Relaxed point defects in SiZn7Al4Ir12 (P-3m1)

Each is one defect in a periodic cell, named by the atoms that it adds and removes. Nearby atoms may have rearranged, and its site needn't be the most stable one. Unless it was free, the lattice is the bulk crystal's, which may come from another functional.

One interstitial H atom (Al12HIr36Si3Zn21), relaxed in r2SCAN with the lattice free:
73
Lattice="-6.3427 -3.6667 -0.0034 6.3429 -3.6669 -0.0031 0.0004 0.0185 20.8025" pbc="T T T"
Ir -4.222 -2.455 0.761
Ir 0.003 -2.462 0.759
Ir 4.233 -2.456 0.761
Zn 0.002 -4.894 1.774
Zn -2.139 -1.237 1.781
Zn 2.151 -1.242 1.78
Ir 0.012 -0.073 2.394
Ir -2.1 -3.669 2.501
Ir 2.101 -3.677 2.495
Zn -4.201 -2.439 3.411
Zn 0.003 -2.433 3.414
Zn 4.17 -2.437 3.407
H -0.159 -6.294 3.64
Ir -4.247 -4.868 4.341
Ir -2.095 -1.208 4.341
Ir 0.007 -4.807 4.391
Al -2.138 -3.643 5.197
Al 2.148 -3.641 5.199
Al 0.007 -0.032 5.291
Ir -2.1 -6.088 6.055
Ir 2.11 -6.089 6.054
Ir 0.004 -2.448 6.071
Zn -4.226 -4.875 6.934
Zn 4.235 -4.875 6.933
Zn 0.005 -4.882 6.966
Ir -6.338 -3.657 7.822
Ir -2.114 -3.653 7.795
Ir 2.124 -3.653 7.796
Al -2.113 -6.096 8.667
Al 2.123 -6.096 8.666
Al 0.005 -2.439 8.671
Ir -4.226 -4.877 9.532
Ir 0.005 -4.88 9.542
Ir -2.107 -1.21 9.535
Zn -6.338 -3.657 10.413
Zn -2.111 -3.655 10.4
Zn 2.121 -3.655 10.4
Ir -2.11 -6.099 11.265
Ir -4.223 -2.432 11.268
Ir 0.005 -2.436 11.27
Al -4.224 -4.878 12.135
Al 0.005 -4.878 12.14
Al -2.109 -1.211 12.138
Ir -2.11 -3.656 13.001
Ir 2.12 -3.656 13.001
Ir 0.005 0.009 13.006
Zn -2.109 -6.101 13.858
Zn -4.224 -2.434 13.862
Zn 0.005 -2.435 13.862
Ir 0.005 -4.879 14.732
Ir -2.111 -1.213 14.734
Ir 2.12 -1.213 14.734
Al -2.11 -3.657 15.601
Al 2.119 -3.658 15.601
Al 0.005 0.009 15.596
Ir -4.225 -2.436 16.441
Ir 0.004 -2.435 16.441
Ir 4.234 -2.436 16.441
Zn 0.004 -4.877 17.361
Zn -2.113 -1.216 17.364
Zn 2.122 -1.216 17.365
Ir -2.109 -3.658 18.288
Ir 2.118 -3.659 18.287
Ir 0.005 0.008 18.267
Zn -4.225 -2.437 18.984
Zn 0.005 -2.433 18.984
Zn 4.234 -2.437 18.983
Ir 0.005 -4.883 20.001
Ir -2.11 -1.211 20.006
Ir 2.119 -1.213 20.006
Si 0.004 0.01 20.731
Si -2.107 -3.657 20.786
Si 2.115 -3.659 20.784
